Relaxed structures: Cmcm NiB(010) on P63/mmc K3Sb(10-11)

8 cells of NiB(010) on 1 of K3Sb(10-11), with [001] along [1-210]; the film is strained by +2.3% and +1.9% in the plane and −1.3% along its normal. The learned potential PET-MAD placed the film on the substrate, for up to three pairs of terminations. DFT then relaxed up to 6 Å on each side of the interface, with the rest of the substrate held and the rest of the film rigid, and the same atoms of each slab alone.

The interface (48 B, 30 K, 48 Ni and 10 Sb atoms), relaxed in r2SCAN+rVV10:
136
Lattice="6.0301 0 0 -3.015 11.8999 0 0 0 48" pbc="T T F"
K -0.014 7.343 7.16
K 3.014 10.75 7.374
K 3.013 2.53 7.512
Sb -0.003 4.273 8.592
Sb -0.002 10.631 9.092
K 3.011 5.35 9.873
K -0.002 1.24 10.143
K 0.001 7.486 10.911
K 3.011 9.811 11.427
K 3.015 0.331 12.339
K 0 4.295 12.34
Sb 3.015 6.663 13.121
Sb 0 1.095 13.903
K 3.015 3.463 14.683
K 0 7.427 14.685
K 3.015 9.795 15.465
K 3.015 0.254 16.25
K 0 2.623 17.031
K 3.015 6.586 17.033
Sb 0 8.954 17.813
Sb 3.015 3.387 18.595
K 0 5.755 19.376
K 3.015 9.718 19.377
K 3.015 0.187 20.158
K 0 2.546 20.943
K 3.015 4.914 21.724
K 0 8.878 21.725
Sb 3.015 11.246 22.506
Sb 0 5.678 23.288
K 3.015 0.11 24.07
K 3.015 8.046 24.068
K -0.016 2.51 24.919
K 2.998 4.713 25.346
K 2.987 11.235 26.399
Sb 2.975 1.62 26.97
K -0.095 6.804 28.832
K -0.071 1.827 29.108
K -0.067 10.758 29.15
K 2.922 4.231 29.225
Sb 2.915 7.988 29.83
Ni 1.436 6.218 31.726
Ni 4.368 6.22 31.726
Ni -1.633 9.331 31.715
Ni 1.409 9.325 31.718
Ni 1.403 0.341 31.817
Ni 4.401 0.344 31.819
Ni 1.36 3.308 31.82
Ni 4.443 3.306 31.821
B -0.114 4.803 32.12
B -0.114 1.816 32.226
B 2.901 1.832 32.185
B 2.901 4.744 32.234
B -0.113 7.758 32.194
B -0.113 10.754 32.188
B 2.901 10.794 32.194
B 2.902 7.78 32.253
B -1.607 7.773 33.14
B 1.381 7.771 33.141
B 1.401 1.821 33.204
B 4.401 1.821 33.206
B 1.379 4.8 33.191
B 4.423 4.8 33.189
B -1.623 10.745 33.189
B 1.395 10.744 33.188
Ni 2.902 0.329 33.81
Ni 5.916 0.339 33.814
Ni -0.114 3.318 33.816
Ni 2.9 3.292 33.81
Ni -0.115 6.271 33.765
Ni 2.901 6.257 33.782
Ni -0.114 9.255 33.763
Ni 2.902 9.287 33.773
Ni -1.627 7.767 35.236
Ni 1.398 7.767 35.236
Ni 1.394 1.817 35.267
Ni 4.407 1.817 35.267
Ni 1.393 4.798 35.258
Ni 4.409 4.798 35.258
Ni -1.62 10.737 35.257
Ni 1.391 10.736 35.257
B 2.901 0.326 35.841
B 5.915 0.327 35.843
B -0.114 3.308 35.842
B 2.901 3.307 35.844
B -0.115 6.285 35.823
B 2.9 6.286 35.827
B -0.114 9.249 35.822
B 2.901 9.249 35.824
B 1.393 0.33 36.806
B 4.408 0.33 36.806
B 1.393 3.305 36.806
B 4.408 3.305 36.806
B 1.393 6.28 36.806
B 4.408 6.28 36.806
B -1.622 9.255 36.806
B 1.393 9.255 36.806
Ni -0.116 1.817 37.364
Ni 2.899 1.817 37.364
Ni -0.116 4.792 37.364
Ni 2.899 4.792 37.364
Ni -0.116 7.767 37.364
Ni 2.899 7.767 37.364
Ni -0.116 10.742 37.364
Ni 2.899 10.742 37.364
Ni 1.393 0.33 38.834
Ni 4.408 0.33 38.834
Ni 1.393 3.305 38.834
Ni 4.408 3.305 38.834
Ni 1.393 6.28 38.834
Ni 4.408 6.28 38.834
Ni -1.622 9.255 38.834
Ni 1.393 9.255 38.834
B -0.114 1.821 39.441
B 2.901 1.821 39.441
B -0.114 4.796 39.441
B 2.901 4.796 39.441
B -0.114 7.771 39.441
B 2.901 7.771 39.441
B -0.114 10.746 39.441
B 2.901 10.746 39.441
B 1.393 1.819 40.434
B 4.409 1.819 40.434
B 1.393 4.794 40.434
B 4.408 4.794 40.434
B -1.622 7.769 40.434
B 1.393 7.769 40.434
B -1.622 10.744 40.434
B 1.393 10.744 40.434
Ni 2.9 0.335 40.831
Ni 5.915 0.335 40.831
Ni -0.115 3.31 40.831
Ni 2.9 3.31 40.831
Ni -0.115 6.285 40.831
Ni 2.9 6.285 40.831
Ni -0.115 9.26 40.831
Ni 2.9 9.26 40.831

The strained slab of Cmcm NiB(010) alone (48 B and 48 Ni atoms), relaxed in r2SCAN+rVV10:
96
Lattice="6.0301 0 0 -3.015 11.8999 0 0 0 22.4" pbc="T T F"
Ni 1.377 0.281 6.691
Ni 4.392 0.281 6.691
Ni 1.377 3.256 6.691
Ni 4.392 3.256 6.691
Ni 1.377 6.23 6.691
Ni 4.392 6.23 6.691
Ni -1.638 9.205 6.691
Ni 1.377 9.205 6.691
B -0.13 1.768 7.062
B 2.885 1.768 7.062
B -0.13 4.743 7.062
B 2.885 4.743 7.062
B -0.13 7.718 7.062
B 2.885 7.718 7.062
B -0.13 10.693 7.062
B 2.885 10.693 7.062
B 1.377 1.768 8.058
B 4.392 1.768 8.058
B 1.377 4.743 8.058
B 4.392 4.743 8.058
B -1.638 7.718 8.058
B 1.377 7.718 8.058
B -1.638 10.693 8.058
B 1.377 10.693 8.058
Ni 2.885 0.28 8.68
Ni 5.9 0.28 8.68
Ni -0.13 3.255 8.68
Ni 2.885 3.255 8.68
Ni -0.13 6.23 8.68
Ni 2.885 6.23 8.68
Ni -0.13 9.205 8.68
Ni 2.885 9.205 8.68
Ni 1.377 1.768 10.138
Ni 4.392 1.768 10.138
Ni 1.377 4.743 10.138
Ni 4.392 4.743 10.138
Ni -1.638 7.718 10.138
Ni 1.377 7.718 10.138
Ni -1.638 10.693 10.138
Ni 1.377 10.693 10.138
B 2.884 0.28 10.715
B 5.899 0.28 10.715
B -0.131 3.255 10.715
B 2.884 3.255 10.715
B -0.131 6.23 10.715
B 2.884 6.23 10.715
B -0.131 9.205 10.715
B 2.884 9.205 10.715
B 1.377 0.28 11.688
B 4.392 0.28 11.688
B 1.377 3.255 11.688
B 4.392 3.255 11.688
B 1.377 6.23 11.688
B 4.392 6.23 11.688
B -1.638 9.205 11.688
B 1.377 9.205 11.688
Ni -0.133 1.767 12.246
Ni 2.882 1.767 12.246
Ni -0.133 4.742 12.246
Ni 2.882 4.742 12.246
Ni -0.133 7.717 12.246
Ni 2.882 7.717 12.246
Ni -0.133 10.692 12.246
Ni 2.882 10.692 12.246
Ni 1.376 0.281 13.716
Ni 4.391 0.281 13.716
Ni 1.376 3.255 13.716
Ni 4.391 3.255 13.716
Ni 1.377 6.23 13.716
Ni 4.391 6.23 13.716
Ni -1.639 9.205 13.716
Ni 1.376 9.205 13.716
B -0.131 1.771 14.323
B 2.885 1.771 14.323
B -0.131 4.746 14.323
B 2.885 4.746 14.323
B -0.131 7.721 14.323
B 2.885 7.721 14.323
B -0.131 10.696 14.323
B 2.885 10.696 14.323
B 1.377 1.769 15.316
B 4.392 1.769 15.316
B 1.377 4.744 15.316
B 4.392 4.744 15.316
B -1.638 7.719 15.316
B 1.377 7.719 15.316
B -1.638 10.694 15.316
B 1.377 10.694 15.316
Ni 2.884 0.285 15.713
Ni 5.899 0.285 15.713
Ni -0.131 3.26 15.713
Ni 2.884 3.26 15.713
Ni -0.131 6.235 15.713
Ni 2.884 6.235 15.713
Ni -0.131 9.21 15.713
Ni 2.884 9.21 15.713
